Relaxed crystal structures

AlTaWO7 (P63mc), relaxed in r2SCAN+rVV10:
{"group": "P6_3mc", "cell": {"a": 5.692, "c": 8.821}, "sites": [["Al", "2b", "1/3", "2/3", 0], ["Ta", "2a", 0, 0, 0.1847], ["W", "2b", "1/3", "2/3", 0.3251], ["O", "2a", 0, 0, 0.3851], ["O", "6c", 0.1899, 0.8101, 0.1483], ["O", "6c", 0.4993, 0.5007, 0.4046]]}

AlTaWO7 (Cc), relaxed in r2SCAN+rVV10:
{"group": "Cc", "cell": {"a": 16.526, "b": 4.823, "c": 5.478, "beta": 88.51}, "sites": [["Al", "4a", 0, 0.286, 0], ["Ta", "4a", 0.141, 0.2449, 0.6469], ["W", "4a", 0.8492, 0.2549, 0.3291], ["O", "4a", 0.0316, 0.5819, 0.1925], ["O", "4a", 0.9502, 0.9023, 0.7649], ["O", "4a", 0.0941, 0.0771, 0.9874], ["O", "4a", 0.8914, 0.4317, -0.0241], ["O", "4a", 0.1691, 0.5634, 0.8723], ["O", "4a", 0.8187, 0.9368, 0.0866], ["O", "4a", 0.2503, 0.1055, 0.7307]]}

AlTaWO7 (P-1), relaxed in r2SCAN+rVV10:
{"group": "P-1", "cell": {"a": 10.229, "b": 7.528, "c": 11.499, "alpha": 89.99, "beta": 120.31, "gamma": 79.41}, "sites": [["W", "2i", 0.0005, 0.2499, 0.0011], ["W", "2i", 0.3678, 0.158, 0.0004], ["W", "2i", 0.3715, 0.6572, 0.0067], ["Ta", "2i", 0.7543, 0.3109, 0.6186], ["Ta", "2i", 0.7468, 0.8138, 0.6146], ["Al", "2i", 0.1645, 0.2094, 0.6278], ["Ta", "2i", 0.1452, 0.7131, 0.6154], ["Al", "2i", 0.3952, 0.3989, 0.629], ["Al", "2i", 0.3947, 0.9039, 0.6332], ["O", "1a", 0, 0, 0], ["O", "1c", 0, 0.5, 0], ["O", "2i", 0.4175, 0.8947, 0.0028], ["O", "2i", 0.4201, 0.3958, 0.002], ["O", "2i", 0.7345, 0.0665, 0.57], ["O", "2i", 0.7324, 0.5667, 0.5696], ["O", "2i", 0.2033, 0.9504, 0.6313], ["O", "2i", 0.204, 0.4477, 0.6308], ["O", "2i", 0.3535, 0.1616, 0.6], ["O", "2i", 0.3514, 0.6623, 0.597], ["O", "2i", 0.197, 0.2015, 0.0141], ["O", "2i", 0.199, 0.6998, 0.0188], ["O", "2i", 0.9063, 0.2735, 0.8114], ["O", "2i", 0.9033, 0.7741, 0.8092], ["O", "2i", 0.262, 0.1851, 0.8165], ["O", "2i", 0.2512, 0.6861, 0.8202], ["O", "2i", 0.5055, 0.3761, 0.8126], ["O", "2i", 0.5067, 0.8713, 0.817], ["O", "2i", 0.9563, 0.2615, 0.5857], ["O", "2i", 0.9409, 0.764, 0.578], ["O", "2i", 0.5805, 0.3542, 0.6294], ["O", "2i", 0.5754, 0.8566, 0.6279]]}

AlTaWO7 (Pnna), relaxed in r2SCAN+rVV10:
{"group": "Pnna", "cell": {"a": 4.747, "b": 4.458, "c": 19.979}, "sites": [["Al", "4c", 0.25, 0, 0.0347], ["Ta", "4c", 0.25, 0, 0.5977], ["W", "4c", 0.25, 0, 0.1833], ["O", "8e", 0.5782, 0.2346, 0.0323], ["O", "8e", 0.0801, 0.2279, 0.106], ["O", "8e", 0.5533, 0.2542, 0.1698], ["O", "4d", 0.0938, 0.25, 0.25]]}

AlTaWO7 (P1), relaxed in r2SCAN+rVV10:
{"group": "P1", "cell": {"a": 8.839, "b": 4.709, "c": 5.366, "alpha": 90.46, "beta": 90.49, "gamma": 73.94}, "sites": [["Ta", "1a", 0, 0.25, 0], ["Al", "1a", -0.0065, 0.7689, 0.5172], ["Al", "1a", 0.2749, 0.1032, 0.6949], ["W", "1a", 0.2915, 0.5763, 0.2179], ["Ta", "1a", 0.6922, 0.431, 0.3341], ["W", "1a", 0.6738, 0.922, 0.82], ["O", "1a", 0.0614, 0.5545, 0.2188], ["O", "1a", 0.0629, 0.4094, 0.7069], ["O", "1a", 0.9026, 0.9836, 0.8059], ["O", "1a", 0.9, 0.1362, 0.3106], ["O", "1a", 0.1983, 0.9625, -0.0005], ["O", "1a", 0.1892, 0.8501, 0.5021], ["O", "1a", 0.7742, 0.5592, 0.9943], ["O", "1a", 0.7829, 0.7055, 0.506], ["O", "1a", 0.3233, 0.3835, 0.9287], ["O", "1a", 0.3373, 0.2718, 0.4245], ["O", "1a", 0.6342, 0.1305, 0.1], ["O", "1a", 0.6321, 0.2619, 0.6132], ["O", "1a", 0.4871, 0.869, 0.7506], ["O", "1a", 0.4815, 0.6733, 0.252]]}

AlTaWO7 (P21/c), relaxed in r2SCAN+rVV10:
{"group": "P2_1/n", "cell": {"a": 16.475, "b": 4.781, "c": 5.453, "beta": 89}, "sites": [["Al", "4e", 0.7481, 0.2262, -0.0137], ["Ta", "4e", 0.8972, 0.2343, 0.6548], ["W", "4e", 0.8941, 0.7406, 0.1606], ["O", "4e", 0.7905, 0.5747, 0.2058], ["O", "4e", 0.7902, 0.4111, 0.7043], ["O", "4e", 0.8518, 0.0611, 0.0043], ["O", "4e", 0.8511, 0.9111, 0.5018], ["O", "4e", 0.9254, 0.5611, 0.895], ["O", "4e", 0.9263, 0.4319, 0.3833], ["O", "4e", 0.0057, 0.1043, 0.7502]]}

AlTaWO7 (P21/c), relaxed in r2SCAN+rVV10:
{"group": "P2_1/n", "cell": {"a": 4.672, "b": 16.559, "c": 5.55, "beta": 89.18}, "sites": [["Al", "4e", 0.2402, 0.7503, 0.0032], ["Ta", "4e", 0.2383, 0.8945, 0.6644], ["W", "4e", 0.7313, 0.8965, 0.1689], ["O", "4e", 0.5255, 0.7963, 0.2115], ["O", "4e", 0.4557, 0.7954, 0.7144], ["O", "4e", 0.0401, 0.8484, -0.0104], ["O", "4e", 0.9321, 0.8476, 0.4804], ["O", "4e", 0.5476, 0.9288, 0.9142], ["O", "4e", 0.4438, 0.9307, 0.4052], ["O", "4e", 0.0979, 0.0045, 0.7542]]}

AlTaWO7 (Pnna), relaxed in r2SCAN+rVV10:
{"group": "Pnna", "cell": {"a": 4.722, "b": 4.417, "c": 20.219}, "sites": [["Al", "4c", 0.25, 0, 0.0345], ["W", "4c", 0.25, 0, 0.5998], ["Ta", "4c", 0.25, 0, 0.184], ["O", "8e", 0.586, 0.2392, 0.033], ["O", "8e", 0.0755, 0.232, 0.102], ["O", "8e", 0.5666, 0.2684, 0.1651], ["O", "4d", 0.0843, 0.25, 0.25]]}

AlTaWO7 (P21), relaxed in r2SCAN+rVV10:
{"group": "P2_1", "cell": {"a": 33.907, "b": 4.752, "c": 5.396, "beta": 91.28}, "sites": [["Ta", "2a", -0.0004, 0.25, 0.7498], ["Al", "2a", 0.072, 0.2506, 0.4627], ["Al", "2a", 0.0718, 0.7508, 0.9558], ["Ta", "2a", 0.143, 0.2502, 0.1661], ["Ta", "2a", 0.1444, 0.749, 0.6671], ["Al", "2a", 0.216, 0.2497, 0.8854], ["Al", "2a", 0.2153, 0.7521, 0.367], ["Ta", "2a", 0.2839, 0.2518, 0.5476], ["W", "2a", 0.289, 0.7507, 0.0577], ["W", "2a", 0.3864, 0.2368, 0.7154], ["W", "2a", 0.3966, 0.7533, 0.2206], ["W", "2a", 0.4928, 0.2365, 0.7531], ["O", "2a", 0.0221, 0.5698, 0.9529], ["O", "2a", 0.0222, 0.4307, 0.4539], ["O", "2a", 0.0512, 0.942, 0.249], ["O", "2a", 0.051, 0.0585, 0.7489], ["O", "2a", 0.0928, 0.558, 0.6699], ["O", "2a", 0.0924, 0.442, 0.1695], ["O", "2a", 0.1216, 0.93, 0.964], ["O", "2a", 0.1218, 0.0702, 0.4654], ["O", "2a", 0.1656, 0.5721, 0.3675], ["O", "2a", 0.1659, 0.4287, 0.8714], ["O", "2a", 0.1951, 0.9367, 0.6695], ["O", "2a", 0.1949, 0.0627, 0.1692], ["O", "2a", 0.2363, 0.5699, 0.0828], ["O", "2a", 0.2342, 0.4272, 0.5861], ["O", "2a", 0.2658, 0.0677, 0.8953], ["O", "2a", 0.265, 0.9169, 0.3847], ["O", "2a", 0.3022, 0.5695, 0.7868], ["O", "2a", 0.3027, 0.4323, 0.2777], ["O", "2a", 0.3376, 0.1044, 0.6566], ["O", "2a", 0.3377, 0.8815, 0.1499], ["O", "2a", 0.3786, 0.5571, 0.484], ["O", "2a", 0.3781, 0.4507, -0.0181], ["O", "2a", 0.4053, 0.9402, 0.8912], ["O", "2a", 0.4056, 0.0717, 0.3934], ["O", "2a", 0.4448, 0.3819, 0.7217], ["O", "2a", 0.4461, 0.6276, 0.222], ["O", "2a", 0.4869, 0.9441, 0.5411], ["O", "2a", 0.4864, 0.0532, 0.0467]]}

AlTaWO7 (P21/c), relaxed in r2SCAN+rVV10:
{"group": "P2_1/n", "cell": {"a": 9.579, "b": 4.803, "c": 9.355, "beta": 100}, "sites": [["Al", "4e", 0.0734, 0.2553, 0.0355], ["Ta", "4e", 0.3799, 0.2741, 0.1939], ["W", "4e", 0.7801, 0.727, 0.4015], ["O", "4e", 0.3219, 0.5966, 0.2954], ["O", "4e", 0.4675, 0.0811, 0.3667], ["O", "4e", 0.6001, 0.5826, 0.4328], ["O", "4e", 0.7453, 0.0695, 0.5117], ["O", "4e", 0.8766, 0.5623, 0.5628], ["O", "4e", 0.044, 0.1047, 0.634], ["O", "4e", 0.1987, 0.5506, 0.7258]]}

AlTaWO7 (P-1), relaxed in r2SCAN+rVV10:
{"group": "P-1", "cell": {"a": 9.628, "b": 4.795, "c": 9.331, "alpha": 90.02, "beta": 100.44, "gamma": 89.81}, "sites": [["Al", "2i", 0.0737, 0.2521, 0.0394], ["Al", "2i", 0.5742, 0.2531, 0.5392], ["W", "2i", 0.3812, 0.2568, 0.1883], ["Ta", "2i", 0.8818, 0.2364, 0.6923], ["W", "2i", 0.7754, 0.7392, 0.3991], ["Ta", "2i", 0.2702, 0.7675, 0.8972], ["O", "2i", 0.3221, 0.5783, 0.2913], ["O", "2i", 0.8215, 0.9113, 0.7918], ["O", "2i", 0.4642, 0.0821, 0.3647], ["O", "2i", 0.9702, 0.4228, 0.8675], ["O", "2i", 0.599, 0.5847, 0.4345], ["O", "2i", 0.097, 0.9242, 0.9327], ["O", "2i", 0.7425, 0.0772, 0.5126], ["O", "2i", 0.2477, 0.419, 0.0179], ["O", "2i", 0.8742, 0.5684, 0.5633], ["O", "2i", 0.3805, 0.9414, 0.0721], ["O", "2i", 0.0451, 0.1093, 0.634], ["O", "2i", 0.5343, 0.3981, 0.1378], ["O", "2i", 0.1998, 0.5538, 0.7221], ["O", "2i", 0.6913, 0.9406, 0.2284]]}

AlTaWO7 (P21/c), relaxed in r2SCAN+rVV10:
{"group": "P2_1/c", "cell": {"a": 14.499, "b": 4.819, "c": 12.163, "beta": 88.77}, "sites": [["Ta", "4e", 0.0467, 0.7404, 0.1438], ["Al", "4e", 0.1244, 0.7409, 0.3749], ["Al", "4e", 0.1627, 0.2504, 0.4849], ["Ta", "4e", 0.2335, 0.272, 0.7155], ["W", "4e", 0.3324, 0.7217, 0.0212], ["W", "4e", 0.4504, 0.2864, 0.3387], ["O", "4e", 0.0241, 0.5744, 0.3004], ["O", "4e", 0.0612, 0.0717, 0.4132], ["O", "4e", 0.0922, 0.5766, 0.5129], ["O", "4e", 0.1292, 0.0866, 0.6208], ["O", "4e", 0.1533, 0.5945, 0.7377], ["O", "4e", 0.192, 0.083, 0.8473], ["O", "4e", 0.2268, 0.5854, 0.9465], ["O", "4e", 0.2606, 0.0706, 0.0583], ["O", "4e", 0.2995, 0.5657, 0.1507], ["O", "4e", 0.3447, 0.1069, 0.2684], ["O", "4e", 0.3766, 0.5612, 0.3902], ["O", "4e", 0.4041, 0.0562, 0.4675], ["O", "4e", 0.4442, 0.6227, 0.5884], ["O", "4e", 0.4842, 0.0623, 0.7079]]}

AlTaWO7 (Cc), relaxed in r2SCAN+rVV10:
{"group": "Cc", "cell": {"a": 11.956, "b": 4.882, "c": 7.247, "beta": 86.93}, "sites": [["Al", "4a", 0, 0.0075, 0], ["Ta", "4a", 0.0905, 0.5129, 0.1958], ["W", "4a", 0.2979, -0.005, 0.5488], ["O", "4a", 0.9396, 0.3327, 0.1029], ["O", "4a", 0.0096, 0.8433, 0.2558], ["O", "4a", 0.0729, 0.3215, 0.4246], ["O", "4a", 0.1444, 0.8288, 0.5518], ["O", "4a", 0.2282, 0.3168, 0.6756], ["O", "4a", 0.2893, 0.8625, 0.8256], ["O", "4a", 0.3668, 0.3184, 0.9911]]}

AlTaWO7 (P21/c), relaxed in r2SCAN+rVV10:
{"group": "P2_1/c", "cell": {"a": 14.655, "b": 4.793, "c": 12.153, "beta": 87.56}, "sites": [["Ta", "4e", 0.0481, 0.7477, 0.1442], ["Al", "4e", 0.1226, 0.7539, 0.3703], ["Al", "4e", 0.157, 0.248, 0.4845], ["W", "4e", 0.2394, 0.2471, 0.712], ["Ta", "4e", 0.3248, 0.7492, 0.0043], ["W", "4e", 0.462, 0.2555, 0.3518], ["O", "4e", 0.0257, 0.5884, 0.2997], ["O", "4e", 0.0597, 0.0819, 0.4112], ["O", "4e", 0.092, 0.5776, 0.5088], ["O", "4e", 0.1254, 0.0794, 0.6195], ["O", "4e", 0.1538, 0.5692, 0.7323], ["O", "4e", 0.1921, 0.0759, 0.8413], ["O", "4e", 0.2223, 0.5766, 0.9399], ["O", "4e", 0.2557, 0.0841, 0.0575], ["O", "4e", 0.2944, 0.5608, 0.1497], ["O", "4e", 0.3379, 0.1095, 0.2645], ["O", "4e", 0.3787, 0.5568, 0.3822], ["O", "4e", 0.4063, 0.0658, 0.4675], ["O", "4e", 0.4399, 0.6137, 0.5865], ["O", "4e", 0.4861, 0.0606, 0.7106]]}

AlTaWO7 (P21/c), no spin, relaxed in r2SCAN+rVV10:
{"group": "P2_1/n", "cell": {"a": 9.686, "b": 4.789, "c": 9.322, "beta": 100.96}, "sites": [["Al", "4e", 0.075, 0.245, 0.0428], ["W", "4e", 0.3839, 0.2516, 0.1875], ["Ta", "4e", 0.7657, 0.7427, 0.3952], ["O", "4e", 0.3221, 0.5715, 0.2887], ["O", "4e", 0.4666, 0.0788, 0.3657], ["O", "4e", 0.596, 0.5792, 0.4341], ["O", "4e", 0.7455, 0.0888, 0.5187], ["O", "4e", 0.8793, 0.5627, 0.5737], ["O", "4e", 0.0357, 0.1044, 0.638], ["O", "4e", 0.1908, 0.5588, 0.722]]}

AlTaWO7 (C2/m), relaxed in r2SCAN+rVV10:
{"group": "C2/m", "cell": {"a": 10.129, "b": 20.129, "c": 4.692, "beta": 116.97}, "sites": [["Al", "4g", 0, 0.0726, 0], ["Al", "4g", 0, 0.2168, 0], ["Ta", "4h", 0, 0.4193, 0.5], ["Ta", "4i", 0.2307, 0, 0.7271], ["W", "8j", 0.2435, 0.1594, 0.7572], ["O", "4i", 0.1025, 0, 0.9302], ["O", "4i", 0.3986, 0, 0.5884], ["O", "8j", 0.1106, 0.1441, 0.9363], ["O", "8j", 0.1237, 0.3612, 0.4188], ["O", "8j", 0.1241, 0.2098, 0.4375], ["O", "8j", 0.1279, 0.2821, 0.979], ["O", "8j", 0.1349, 0.0731, 0.4518], ["O", "8j", 0.15, 0.4255, 0.9626]]}

AlTaWO7 (C2), no spin, relaxed in r2SCAN+rVV10:
{"group": "C2", "cell": {"a": 4.627, "b": 20.38, "c": 4.537, "beta": 90.55}, "sites": [["Ta", "2a", 0, 0.992, 0], ["Al", "2a", 0, 0.1424, 0], ["Ta", "2a", 0, 0.2821, 0], ["Al", "2b", 0, 0.7129, 0.5], ["W", "2b", 0, 0.5716, 0.5], ["W", "2b", 0, 0.862, 0.5], ["O", "4c", 0.1635, 0.9252, 0.2556], ["O", "4c", 0.1793, 0.7839, 0.2937], ["O", "4c", 0.1931, 0.2098, 0.2054], ["O", "4c", 0.1862, 0.0714, 0.2077], ["O", "4c", 0.1929, 0.3501, 0.2407], ["O", "4c", 0.1885, 0.6415, 0.2997], ["O", "4c", 0.1882, 0.5078, 0.2731]]}
